Relaxed point defects in TiNbB3 (Cmcm)

Each is one defect in a periodic cell, named by the atoms that it adds and removes. Nearby atoms may have rearranged, and its site needn't be the most stable one. Unless it was free, the lattice is the bulk crystal's, which may come from another functional.

One interstitial H atom (B48HNb16Ti16), relaxed in r2SCAN with the lattice free:
81
Lattice="-6.5287 0.0002 -6.174 -4.8963 -9.6495 0 -22.8501 -19.2987 0" pbc="T T T"
Nb -29.38 -23.208 -5.408
B -27.748 -21.48 -5.406
B -27.748 -19.736 -5.409
B -24.482 -19.736 -5.408
Ti -26.112 -17.994 -5.41
Ti -22.85 -17.99 -5.409
B -24.476 -16.185 -5.411
B -21.219 -16.181 -5.408
Nb -21.218 -13.557 -5.408
Nb -17.952 -13.559 -5.408
B -19.585 -11.831 -5.406
B -16.328 -11.824 -5.411
B -16.324 -10.082 -5.409
B -13.058 -10.082 -5.41
Ti -14.692 -8.341 -5.41
Ti -11.43 -8.343 -5.41
B -9.794 -6.569 -5.424
B -13.065 -6.536 -5.411
Nb -9.793 -3.881 -5.433
B -8.155 -2.175 -5.412
B -29.37 -26.777 -3.865
Nb -27.749 -25.043 -3.865
B -27.747 -22.418 -3.865
B -24.483 -22.419 -3.865
Ti -26.115 -20.611 -3.865
Ti -22.853 -20.607 -3.865
B -24.481 -18.868 -3.865
B -21.219 -18.863 -3.865
B -21.219 -17.119 -3.865
B -17.966 -17.127 -3.865
Nb -19.587 -15.394 -3.865
Nb -16.346 -15.416 -3.865
B -16.344 -12.738 -3.865
B -13.036 -12.738 -3.865
Ti -14.69 -10.957 -3.865
Ti -11.424 -10.958 -3.865
B -13.06 -9.218 -3.865
B -9.793 -9.221 -3.865
B -9.794 -7.481 -3.865
Nb -8.14 -5.767 -3.865
H -9.795 -4.87 -3.865
Nb -26.114 -23.207 -2.322
B -24.481 -21.48 -2.323
B -24.482 -19.736 -2.321
B -21.22 -19.732 -2.321
Ti -22.85 -17.99 -2.321
Ti -19.588 -17.99 -2.32
B -21.219 -16.181 -2.322
B -17.961 -16.186 -2.319
Nb -17.952 -13.559 -2.322
Nb -14.689 -13.53 -2.297
B -16.328 -11.824 -2.319
B -13.051 -11.824 -2.318
B -13.058 -10.082 -2.319
B -9.794 -10.086 -2.321
Ti -11.43 -8.343 -2.32
Ti -8.158 -8.345 -2.32
B -9.794 -6.569 -2.306
B -6.523 -6.536 -2.319
Nb -6.53 -3.909 -2.321
B -4.898 -2.182 -2.323
B -26.116 -26.775 -0.784
Nb -24.484 -25.042 -0.775
B -24.479 -22.416 -0.783
B -21.223 -22.415 -0.773
Ti -22.851 -20.609 -0.778
Ti -19.586 -20.608 -0.777
B -21.219 -18.867 -0.779
B -17.954 -18.865 -0.777
B -17.955 -17.12 -0.777
B -14.691 -17.126 -0.772
Nb -16.323 -15.392 -0.781
Nb -13.059 -15.393 -0.781
B -13.054 -12.766 -0.773
B -9.798 -12.766 -0.783
Ti -11.426 -10.96 -0.777
Ti -8.161 -10.959 -0.779
B -9.794 -9.218 -0.777
B -6.529 -9.216 -0.779
B -6.53 -7.471 -0.778
Nb -4.898 -5.743 -0.775
